Relaxed structures from a DFT study of the Ru vacancy at the basal ⟨a⟩ edge dislocation in Ru (P63/mmc)

They can include metastable forms and reference structures, such as a clean host or a free molecule. Learned potentials proposed many of the starting structures, and made any amorphous part.

The defect in the dipole's cell (Ru743), relaxed in PBEsol with the first 504 atoms held:
743
Lattice="41.8698 0 0 0.0729 25.5336 2.3305 0 0 9.3219" pbc="T T T"
Ru 9.901 5.577 0.554
Ru 4.471 1.298 0.74
Ru 15.733 1.311 0.733
Ru 7.262 1.406 0.698
Ru 10.095 1.443 0.69
Ru 12.938 1.419 0.696
Ru 4.173 5.471 0.749
Ru 16.022 5.474 0.738
Ru 7.103 5.578 0.681
Ru 13.245 5.621 0.669
Ru 37.989 0.869 0.803
Ru 21.319 1.009 0.784
Ru 40.768 1.008 0.784
Ru 1.676 1.15 0.764
Ru 18.534 1.159 0.763
Ru 29.698 4.915 0.788
Ru 32.416 4.92 0.789
Ru 26.981 4.971 0.786
Ru 35.134 4.976 0.785
Ru 24.264 5.072 0.781
Ru 37.849 5.077 0.781
Ru 21.541 5.201 0.775
Ru 40.57 5.202 0.775
Ru 1.43 5.335 0.768
Ru 18.815 5.339 0.767
Ru 8.628 3.496 1.405
Ru 11.547 3.532 1.365
Ru 0.19 3.17 1.537
Ru 20.036 3.173 1.536
Ru 2.963 3.311 1.514
Ru 17.249 3.324 1.504
Ru 5.788 3.47 1.456
Ru 14.428 3.473 1.461
Ru 31.063 7.032 1.546
Ru 25.691 7.139 1.548
Ru 28.376 7.061 1.546
Ru 33.751 7.065 1.547
Ru 36.436 7.144 1.549
Ru 38.963 11.541 1.546
Ru 28.304 2.821 1.577
Ru 31.051 2.791 1.58
Ru 33.801 2.825 1.576
Ru 25.554 2.906 1.566
Ru 36.548 2.911 1.566
Ru 22.799 3.031 1.552
Ru 39.3 3.033 1.553
Ru 23.013 7.254 1.551
Ru 39.115 7.257 1.551
Ru 20.35 7.39 1.56
Ru 41.782 7.389 1.557
Ru 2.553 7.53 1.575
Ru 17.712 7.539 1.58
Ru 5.15 7.698 1.622
Ru 15.136 7.723 1.636
Ru 20.576 11.691 1.563
Ru 41.578 11.687 1.561
Ru 2.316 11.837 1.58
Ru 17.971 11.848 1.583
Ru 4.92 11.984 1.602
Ru 15.368 11.998 1.605
Ru 7.533 12.089 1.621
Ru 10.146 12.115 1.636
Ru 12.755 12.094 1.623
Ru 41.43 16 1.55
Ru 2.19 16.139 1.56
Ru 18.112 16.15 1.561
Ru 4.835 16.262 1.568
Ru 7.493 16.35 1.574
Ru 15.468 16.273 1.569
Ru 10.153 16.38 1.577
Ru 12.812 16.356 1.575
Ru 7.663 7.888 1.708
Ru 12.62 7.874 1.74
Ru 10.159 7.818 1.769
Ru 11.422 5.6 2.842
Ru 8.68 5.588 2.918
Ru 8.665 1.425 3.028
Ru 11.523 1.447 3.008
Ru 14.332 1.374 3.049
Ru 5.598 5.536 3.048
Ru 36.601 0.806 3.144
Ru 22.711 0.936 3.125
Ru 39.378 0.937 3.123
Ru 0.287 1.079 3.105
Ru 19.927 1.083 3.104
Ru 3.072 1.224 3.084
Ru 17.135 1.235 3.081
Ru 5.876 1.366 3.051
Ru 28.34 4.937 3.118
Ru 31.057 4.91 3.119
Ru 33.775 4.941 3.117
Ru 25.622 5.018 3.114
Ru 36.492 5.023 3.114
Ru 22.904 5.135 3.109
Ru 39.209 5.138 3.109
Ru 0.062 5.268 3.103
Ru 20.179 5.269 3.102
Ru 2.804 5.402 3.094
Ru 17.424 5.408 3.087
Ru 14.637 5.551 3.055
Ru 36.386 9.271 3.089
Ru 23.11 9.389 3.096
Ru 39.031 9.393 3.096
Ru 20.483 9.535 3.108
Ru 41.662 9.532 3.106
Ru 2.405 9.682 3.123
Ru 17.877 9.694 3.126
Ru 41.514 13.845 3.095
Ru 2.259 13.991 3.11
Ru 18.035 14.002 3.112
Ru 4.883 14.128 3.126
Ru 15.413 14.139 3.127
Ru 7.516 14.218 3.138
Ru 12.781 14.225 3.141
Ru 10.149 14.255 3.145
Ru 41.309 18.143 3.099
Ru 2.106 18.274 3.105
Ru 18.208 18.285 3.106
Ru 4.784 18.389 3.108
Ru 15.529 18.399 3.109
Ru 7.47 18.469 3.11
Ru 10.157 18.503 3.111
Ru 12.845 18.476 3.11
Ru 41.029 22.362 3.119
Ru 1.918 22.499 3.104
Ru 18.419 22.509 3.104
Ru 4.67 22.621 3.091
Ru 15.664 22.633 3.09
Ru 7.418 22.709 3.08
Ru 10.166 22.745 3.076
Ru 12.916 22.717 3.08
Ru 4.992 9.849 3.151
Ru 15.295 9.866 3.158
Ru 7.577 9.971 3.202
Ru 10.145 9.992 3.228
Ru 12.716 9.982 3.209
Ru 10.095 3.496 3.707
Ru 12.965 3.523 3.729
Ru 4.374 3.387 3.818
Ru 15.847 3.402 3.819
Ru 7.219 3.535 3.766
Ru 6.004 24.78 3.836
Ru 14.339 24.794 3.835
Ru 8.776 24.852 3.818
Ru 11.563 24.857 3.816
Ru 29.679 2.797 3.911
Ru 32.426 2.8 3.909
Ru 26.929 2.857 3.902
Ru 35.174 2.863 3.902
Ru 24.178 2.965 3.89
Ru 37.924 2.969 3.89
Ru 21.42 3.101 3.875
Ru 40.679 3.101 3.876
Ru 1.574 3.241 3.858
Ru 18.645 3.248 3.851
Ru 32.407 7.041 3.877
Ru 27.032 7.095 3.877
Ru 35.094 7.098 3.878
Ru 24.351 7.192 3.88
Ru 37.776 7.198 3.88
Ru 21.679 7.32 3.885
Ru 40.451 7.322 3.884
Ru 1.236 7.458 3.894
Ru 19.028 7.463 3.896
Ru 3.858 7.61 3.922
Ru 16.419 7.627 3.931
Ru 40.271 11.614 3.884
Ru 1.012 11.762 3.901
Ru 19.273 11.769 3.903
Ru 3.618 11.914 3.922
Ru 16.671 11.926 3.925
Ru 6.225 12.043 3.942
Ru 14.065 12.057 3.946
Ru 0.873 16.07 3.886
Ru 3.511 16.205 3.895
Ru 16.792 16.215 3.895
Ru 6.163 16.311 3.901
Ru 14.141 16.321 3.902
Ru 8.823 16.374 3.906
Ru 11.482 16.376 3.906
Ru 0.649 20.329 3.881
Ru 3.369 20.455 3.876
Ru 16.955 20.466 3.876
Ru 6.086 20.557 3.871
Ru 8.803 20.618 3.868
Ru 11.521 20.618 3.868
Ru 14.239 20.567 3.871
Ru 39.541 24.381 3.892
Ru 0.451 24.524 3.873
Ru 19.899 24.53 3.872
Ru 3.228 24.663 3.855
Ru 17.116 24.674 3.852
Ru 6.408 7.809 3.983
Ru 13.884 7.835 4.021
Ru 8.841 12.116 3.961
Ru 11.449 12.112 3.962
Ru 8.9 7.882 4.086
Ru 11.399 7.853 4.086
Ru 10.269 5.571 5.209
Ru 13.051 5.58 5.301
Ru 21.319 1.009 5.445
Ru 40.768 1.008 5.445
Ru 1.677 1.151 5.426
Ru 18.533 1.158 5.423
Ru 4.471 1.296 5.399
Ru 15.732 1.314 5.398
Ru 7.263 1.408 5.362
Ru 10.099 1.441 5.35
Ru 12.938 1.415 5.354
Ru 29.699 4.918 5.45
Ru 32.417 4.917 5.449
Ru 26.981 4.971 5.446
Ru 35.133 4.976 5.447
Ru 24.264 5.072 5.442
Ru 37.85 5.078 5.442
Ru 21.542 5.2 5.436
Ru 40.57 5.203 5.437
Ru 1.424 5.335 5.429
Ru 18.805 5.34 5.428
Ru 4.2 5.466 5.408
Ru 16.055 5.485 5.403
Ru 6.974 5.611 5.356
Ru 37.711 9.328 5.423
Ru 21.794 9.461 5.431
Ru 40.349 9.462 5.431
Ru 1.101 9.605 5.444
Ru 19.177 9.613 5.447
Ru 40.21 13.77 5.416
Ru 0.951 13.918 5.433
Ru 19.341 13.926 5.434
Ru 3.57 14.062 5.449
Ru 0.77 18.21 5.434
Ru 3.444 18.335 5.437
Ru 16.87 18.346 5.438
Ru 6.126 18.435 5.439
Ru 14.188 18.442 5.44
Ru 8.813 18.493 5.441
Ru 11.502 18.498 5.441
Ru 0.54 22.431 5.442
Ru 19.799 22.439 5.442
Ru 3.295 22.563 5.428
Ru 17.041 22.574 5.428
Ru 6.044 22.671 5.416
Ru 8.793 22.734 5.408
Ru 11.54 22.739 5.406
Ru 14.29 22.681 5.415
Ru 37.99 0.869 5.463
Ru 3.703 9.761 5.466
Ru 16.585 9.782 5.469
Ru 6.28 9.925 5.505
Ru 14.003 9.938 5.516
Ru 16.725 14.076 5.45
Ru 6.198 14.183 5.463
Ru 8.833 14.246 5.474
Ru 14.098 14.19 5.466
Ru 11.465 14.251 5.474
Ru 39.644 22.291 5.46
Ru 8.864 9.995 5.552
Ru 11.425 9.997 5.553
Ru 8.654 3.524 6.037
Ru 5.778 3.46 6.131
Ru 11.563 3.492 6.06
Ru 14.411 3.491 6.104
Ru 10.173 24.868 6.145
Ru 28.303 2.821 6.237
Ru 31.052 2.791 6.241
Ru 33.8 2.825 6.238
Ru 25.555 2.905 6.227
Ru 36.549 2.911 6.227
Ru 22.8 3.03 6.213
Ru 39.301 3.033 6.214
Ru 0.189 3.17 6.199
Ru 20.034 3.174 6.195
Ru 2.968 3.313 6.171
Ru 17.253 3.323 6.17
Ru 31.063 7.032 6.207
Ru 25.691 7.139 6.209
Ru 28.375 7.061 6.207
Ru 33.75 7.065 6.208
Ru 36.436 7.144 6.209
Ru 23.013 7.254 6.212
Ru 39.115 7.258 6.212
Ru 20.35 7.39 6.219
Ru 41.782 7.389 6.219
Ru 2.556 7.528 6.234
Ru 17.717 7.541 6.242
Ru 38.963 11.541 6.207
Ru 20.576 11.691 6.224
Ru 41.578 11.687 6.222
Ru 2.316 11.837 6.241
Ru 17.971 11.849 6.244
Ru 41.43 15.999 6.211
Ru 2.19 16.139 6.221
Ru 18.112 16.15 6.222
Ru 4.835 16.262 6.229
Ru 7.493 16.349 6.235
Ru 15.468 16.273 6.23
Ru 10.152 16.38 6.238
Ru 12.812 16.356 6.235
Ru 41.158 20.264 6.215
Ru 2.01 20.394 6.209
Ru 18.316 20.404 6.209
Ru 4.727 20.509 6.204
Ru 15.597 20.52 6.204
Ru 7.445 20.594 6.2
Ru 10.162 20.626 6.198
Ru 12.879 20.6 6.2
Ru 38.146 24.308 6.234
Ru 21.291 24.456 6.213
Ru 40.931 24.453 6.213
Ru 1.84 24.595 6.194
Ru 18.507 24.604 6.193
Ru 4.617 24.726 6.174
Ru 15.727 24.736 6.174
Ru 7.388 24.823 6.159
Ru 12.949 24.831 6.153
Ru 5.148 7.696 6.282
Ru 15.139 7.734 6.302
Ru 4.92 11.984 6.263
Ru 15.369 11.998 6.266
Ru 7.533 12.088 6.28
Ru 10.145 12.115 6.297
Ru 12.755 12.094 6.286
Ru 10.139 7.82 6.431
Ru 7.669 7.877 6.381
Ru 12.633 7.89 6.387
Ru 8.727 5.606 7.514
Ru 11.46 5.591 7.553
Ru 3.073 1.223 7.745
Ru 17.135 1.237 7.741
Ru 5.872 1.363 7.715
Ru 8.673 1.441 7.674
Ru 11.529 1.432 7.689
Ru 14.325 1.382 7.705
Ru 5.578 5.539 7.727
Ru 14.614 5.551 7.693
Ru 7.418 22.709 7.742
Ru 10.167 22.744 7.737
Ru 12.915 22.716 7.74
Ru 36.601 0.808 7.803
Ru 22.712 0.935 7.785
Ru 39.378 0.937 7.785
Ru 0.286 1.079 7.766
Ru 19.926 1.083 7.765
Ru 28.34 4.937 7.779
Ru 31.057 4.91 7.78
Ru 33.775 4.941 7.779
Ru 25.622 5.018 7.775
Ru 36.492 5.023 7.775
Ru 22.904 5.135 7.77
Ru 39.209 5.138 7.77
Ru 0.06 5.268 7.764
Ru 20.178 5.269 7.763
Ru 2.807 5.401 7.752
Ru 17.427 5.41 7.752
Ru 36.386 9.271 7.75
Ru 23.109 9.389 7.757
Ru 39.031 9.393 7.757
Ru 20.483 9.535 7.768
Ru 41.662 9.532 7.768
Ru 2.405 9.682 7.783
Ru 17.878 9.694 7.788
Ru 4.992 9.846 7.812
Ru 15.296 9.871 7.82
Ru 41.515 13.844 7.756
Ru 2.259 13.991 7.771
Ru 18.035 14.002 7.772
Ru 4.883 14.127 7.786
Ru 15.413 14.14 7.789
Ru 7.516 14.219 7.8
Ru 12.781 14.225 7.801
Ru 10.149 14.255 7.806
Ru 41.309 18.143 7.761
Ru 2.105 18.275 7.767
Ru 18.207 18.285 7.767
Ru 4.785 18.389 7.769
Ru 15.53 18.399 7.77
Ru 7.469 18.47 7.771
Ru 10.158 18.503 7.772
Ru 12.845 18.476 7.771
Ru 41.028 22.362 7.781
Ru 1.919 22.499 7.765
Ru 18.419 22.508 7.765
Ru 4.671 22.622 7.751
Ru 15.664 22.633 7.752
Ru 7.572 9.978 7.861
Ru 10.147 9.992 7.889
Ru 12.711 9.979 7.872
Ru 7.233 3.523 8.403
Ru 10.09 3.501 8.373
Ru 12.978 3.547 8.415
Ru 21.419 3.101 8.536
Ru 40.678 3.101 8.538
Ru 1.576 3.241 8.517
Ru 18.647 3.249 8.515
Ru 4.365 3.387 8.488
Ru 15.836 3.402 8.469
Ru 32.407 7.04 8.538
Ru 27.032 7.094 8.539
Ru 35.094 7.1 8.539
Ru 24.351 7.193 8.541
Ru 37.776 7.197 8.541
Ru 21.679 7.32 8.545
Ru 40.451 7.322 8.545
Ru 40.271 11.614 8.545
Ru 0.873 16.071 8.547
Ru 0.649 20.33 8.542
Ru 3.37 20.455 8.537
Ru 16.956 20.466 8.537
Ru 6.086 20.557 8.532
Ru 8.803 20.615 8.529
Ru 11.521 20.622 8.529
Ru 14.238 20.566 8.532
Ru 0.45 24.524 8.534
Ru 19.899 24.531 8.533
Ru 3.229 24.663 8.515
Ru 17.116 24.675 8.513
Ru 6.003 24.781 8.498
Ru 8.778 24.85 8.479
Ru 14.338 24.793 8.495
Ru 11.565 24.858 8.479
Ru 29.678 2.797 8.571
Ru 32.425 2.8 8.572
Ru 26.929 2.857 8.563
Ru 35.175 2.863 8.563
Ru 24.178 2.964 8.551
Ru 37.923 2.969 8.551
Ru 1.237 7.458 8.554
Ru 19.03 7.463 8.559
Ru 3.858 7.607 8.583
Ru 16.42 7.631 8.595
Ru 1.012 11.762 8.562
Ru 19.273 11.769 8.564
Ru 3.618 11.912 8.583
Ru 16.671 11.928 8.587
Ru 6.224 12.047 8.604
Ru 8.841 12.112 8.62
Ru 11.449 12.118 8.625
Ru 14.064 12.053 8.607
Ru 3.511 16.204 8.556
Ru 16.792 16.216 8.557
Ru 6.163 16.312 8.562
Ru 14.141 16.32 8.564
Ru 8.823 16.373 8.567
Ru 11.483 16.377 8.567
Ru 39.541 24.382 8.554
Ru 6.411 7.811 8.66
Ru 13.888 7.837 8.66
Ru 8.905 7.877 8.739
Ru 11.405 7.865 8.753
Ru 37.71 9.328 10.084
Ru 21.794 9.461 10.093
Ru 40.349 9.461 10.092
Ru 1.102 9.605 10.105
Ru 19.177 9.613 10.107
Ru 3.701 9.763 10.126
Ru 16.581 9.779 10.133
Ru 40.21 13.77 10.077
Ru 0.951 13.918 10.094
Ru 19.341 13.926 10.095
Ru 3.57 14.063 10.11
Ru 16.725 14.075 10.112
Ru 6.198 14.181 10.124
Ru 8.833 14.248 10.134
Ru 11.465 14.249 10.136
Ru 14.098 14.192 10.126
Ru 0.77 18.21 10.094
Ru 3.444 18.335 10.098
Ru 16.87 18.346 10.099
Ru 6.126 18.434 10.101
Ru 14.188 18.444 10.101
Ru 8.813 18.495 10.102
Ru 11.502 18.497 10.102
Ru 39.642 22.291 10.123
Ru 0.54 22.431 10.102
Ru 19.8 22.439 10.104
Ru 3.295 22.563 10.089
Ru 17.041 22.575 10.089
Ru 6.044 22.671 10.077
Ru 8.793 22.735 10.068
Ru 11.541 22.739 10.069
Ru 14.289 22.68 10.076
Ru 6.283 9.923 10.167
Ru 14.004 9.938 10.177
Ru 8.863 10.001 10.21
Ru 11.424 9.991 10.218
Ru 4.617 24.724 10.837
Ru 15.725 24.739 10.833
Ru 7.392 24.823 10.816
Ru 12.953 24.833 10.817
Ru 10.167 24.869 10.807
Ru 41.159 20.264 10.876
Ru 2.01 20.394 10.87
Ru 18.316 20.404 10.87
Ru 4.728 20.509 10.865
Ru 15.597 20.52 10.865
Ru 7.445 20.593 10.861
Ru 10.162 20.626 10.859
Ru 12.88 20.6 10.861
Ru 38.145 24.309 10.896
Ru 21.292 24.456 10.874
Ru 40.932 24.453 10.874
Ru 1.84 24.595 10.855
Ru 18.506 24.604 10.854
Ru 26.889 0.735 0.815
Ru 29.657 0.661 0.822
Ru 32.436 0.671 0.824
Ru 35.212 0.752 0.815
Ru 24.105 0.864 0.799
Ru 28.434 11.293 1.532
Ru 31.071 11.261 1.528
Ru 33.708 11.305 1.532
Ru 25.804 11.396 1.541
Ru 36.338 11.414 1.539
Ru 28.529 15.513 1.486
Ru 31.038 15.482 1.469
Ru 33.61 15.564 1.496
Ru 25.958 15.689 1.522
Ru 36.187 15.716 1.518
Ru 23.368 15.859 1.54
Ru 38.797 15.859 1.541
Ru 23.186 11.541 1.551
Ru 20.75 16.008 1.553
Ru 31.041 17.596 2.938
Ru 28.596 17.588 2.996
Ru 33.522 17.653 3.026
Ru 28.279 0.693 3.15
Ru 33.828 0.707 3.147
Ru 25.496 0.798 3.136
Ru 31.068 9.145 3.089
Ru 28.407 9.174 3.091
Ru 33.73 9.184 3.089
Ru 25.75 9.264 3.093
Ru 28.458 13.413 3.062
Ru 31.073 13.374 3.054
Ru 33.685 13.445 3.057
Ru 25.851 13.538 3.067
Ru 36.293 13.559 3.067
Ru 23.253 13.696 3.084
Ru 38.899 13.703 3.083
Ru 20.649 13.852 3.098
Ru 26.106 17.821 3.059
Ru 36.038 17.852 3.061
Ru 23.523 18.002 3.086
Ru 38.65 18.007 3.093
Ru 20.883 18.15 3.102
Ru 23.961 22.218 3.132
Ru 38.26 22.221 3.138
Ru 21.186 22.366 3.12
Ru 31.046 0.655 3.152
Ru 29.64 21.934 3.167
Ru 32.592 21.94 3.212
Ru 26.807 22.049 3.186
Ru 35.458 22.089 3.163
Ru 29.789 15.499 3.808
Ru 32.349 15.512 3.814
Ru 27.209 15.582 3.848
Ru 34.927 15.619 3.848
Ru 29.718 7.039 3.879
Ru 27.117 11.341 3.871
Ru 29.753 11.277 3.864
Ru 32.392 11.281 3.864
Ru 35.025 11.355 3.867
Ru 24.493 11.465 3.877
Ru 37.651 11.478 3.874
Ru 21.88 11.616 3.888
Ru 24.643 15.765 3.867
Ru 37.503 15.785 3.866
Ru 22.052 15.931 3.88
Ru 40.112 15.929 3.877
Ru 19.432 16.08 3.888
Ru 34.271 19.941 3.944
Ru 25.161 20.061 3.894
Ru 37.035 20.07 3.898
Ru 22.416 20.2 3.887
Ru 39.797 20.196 3.889
Ru 19.679 20.338 3.881
Ru 28.308 24.088 3.938
Ru 31.113 24.056 3.926
Ru 33.946 24.113 3.928
Ru 25.489 24.224 3.904
Ru 36.752 24.246 3.91
Ru 22.687 24.382 3.889
Ru 28.101 19.92 3.965
Ru 30.987 19.914 4.02
Ru 29.811 17.645 5.253
Ru 32.259 17.616 5.272
Ru 27.362 17.694 5.335
Ru 27.078 9.215 5.423
Ru 29.737 9.158 5.42
Ru 32.399 9.16 5.42
Ru 35.059 9.225 5.421
Ru 24.428 9.324 5.426
Ru 29.765 13.409 5.39
Ru 32.377 13.413 5.389
Ru 27.155 13.474 5.402
Ru 34.989 13.498 5.397
Ru 24.553 13.615 5.408
Ru 37.596 13.629 5.408
Ru 21.952 13.774 5.423
Ru 34.755 17.761 5.362
Ru 24.828 17.922 5.396
Ru 37.334 17.934 5.408
Ru 22.207 18.079 5.428
Ru 39.973 18.074 5.429
Ru 19.547 18.219 5.436
Ru 26.885 0.738 5.471
Ru 29.664 0.666 5.485
Ru 32.435 0.675 5.485
Ru 35.215 0.757 5.475
Ru 24.105 0.864 5.461
Ru 31.152 22.005 5.545
Ru 34.038 22.012 5.519
Ru 25.367 22.143 5.476
Ru 36.863 22.156 5.481
Ru 22.575 22.293 5.46
Ru 28.267 21.979 5.552
Ru 31.06 15.513 6.137
Ru 28.435 11.304 6.195
Ru 31.072 11.273 6.192
Ru 33.707 11.316 6.194
Ru 25.804 11.399 6.204
Ru 36.339 11.413 6.201
Ru 23.185 11.541 6.213
Ru 28.505 15.537 6.153
Ru 33.625 15.562 6.16
Ru 25.934 15.672 6.192
Ru 36.207 15.703 6.191
Ru 23.355 15.851 6.206
Ru 38.803 15.857 6.202
Ru 20.744 16.007 6.215
Ru 26.554 19.979 6.232
Ru 35.67 20.001 6.249
Ru 23.802 20.133 6.225
Ru 38.418 20.13 6.223
Ru 21.042 20.269 6.215
Ru 26.899 24.153 6.245
Ru 35.353 24.178 6.248
Ru 24.086 24.307 6.228
Ru 32.655 19.945 6.292
Ru 29.715 24.061 6.281
Ru 32.55 24.095 6.26
Ru 29.881 19.915 6.412
Ru 28.634 17.659 7.63
Ru 31.008 17.676 7.586
Ru 28.467 13.443 7.728
Ru 31.066 13.417 7.72
Ru 33.68 13.445 7.725
Ru 25.858 13.547 7.737
Ru 36.288 13.563 7.734
Ru 23.257 13.697 7.748
Ru 38.897 13.703 7.745
Ru 33.503 17.666 7.656
Ru 26.111 17.834 7.718
Ru 36.027 17.862 7.741
Ru 28.274 0.694 7.811
Ru 31.052 0.658 7.819
Ru 33.821 0.708 7.815
Ru 25.499 0.796 7.8
Ru 31.067 9.149 7.75
Ru 28.407 9.176 7.752
Ru 33.728 9.185 7.751
Ru 25.752 9.266 7.755
Ru 20.65 13.852 7.76
Ru 23.532 18.005 7.76
Ru 38.646 18.004 7.755
Ru 20.883 18.149 7.763
Ru 26.777 22.067 7.819
Ru 35.461 22.085 7.827
Ru 23.969 22.221 7.803
Ru 38.262 22.224 7.798
Ru 21.182 22.366 7.779
Ru 29.685 21.973 7.908
Ru 32.607 22.018 7.866
Ru 29.718 7.036 8.541
Ru 29.754 11.282 8.519
Ru 32.386 11.299 8.518
Ru 27.121 11.357 8.526
Ru 35.024 11.363 8.528
Ru 24.495 11.471 8.54
Ru 37.65 11.48 8.536
Ru 21.88 11.617 8.549
Ru 32.333 15.545 8.49
Ru 27.233 15.624 8.511
Ru 29.789 15.554 8.534
Ru 34.905 15.644 8.513
Ru 24.659 15.775 8.533
Ru 37.495 15.787 8.53
Ru 22.058 15.933 8.542
Ru 40.109 15.93 8.538
Ru 19.433 16.08 8.549
Ru 22.41 20.2 8.549
Ru 39.792 20.195 8.55
Ru 19.68 20.337 8.542
Ru 22.685 24.382 8.55
Ru 27.965 19.917 8.583
Ru 34.167 19.979 8.576
Ru 25.193 20.07 8.564
Ru 37.055 20.069 8.565
Ru 28.293 24.107 8.593
Ru 31.127 24.058 8.617
Ru 33.954 24.135 8.59
Ru 25.488 24.23 8.57
Ru 36.755 24.248 8.569
Ru 31.34 19.941 8.665
Ru 32.006 17.698 9.924
Ru 29.766 13.396 10.048
Ru 27.551 17.757 9.999
Ru 34.638 17.808 10.007
Ru 27.077 9.216 10.081
Ru 29.737 9.165 10.078
Ru 32.399 9.161 10.078
Ru 35.06 9.226 10.08
Ru 24.427 9.325 10.086
Ru 32.374 13.41 10.053
Ru 27.157 13.476 10.06
Ru 34.985 13.502 10.057
Ru 24.558 13.622 10.07
Ru 37.593 13.634 10.069
Ru 21.954 13.776 10.084
Ru 24.91 17.939 10.057
Ru 37.307 17.943 10.069
Ru 22.22 18.079 10.085
Ru 39.967 18.073 10.089
Ru 19.551 18.218 10.097
Ru 36.864 22.154 10.141
Ru 22.573 22.293 10.116
Ru 31.145 21.929 10.247
Ru 28.249 21.978 10.176
Ru 34.036 22.034 10.183
Ru 25.387 22.135 10.154
Ru 29.517 19.756 10.946
Ru 26.653 19.981 10.924
Ru 35.638 20.003 10.895
Ru 23.788 20.124 10.881
Ru 38.426 20.128 10.886
Ru 21.05 20.268 10.876
Ru 26.907 24.149 10.913
Ru 29.709 24.069 10.924
Ru 32.537 24.066 10.937
Ru 35.352 24.182 10.91
Ru 24.086 24.303 10.888
Ru 32.864 19.856 10.989
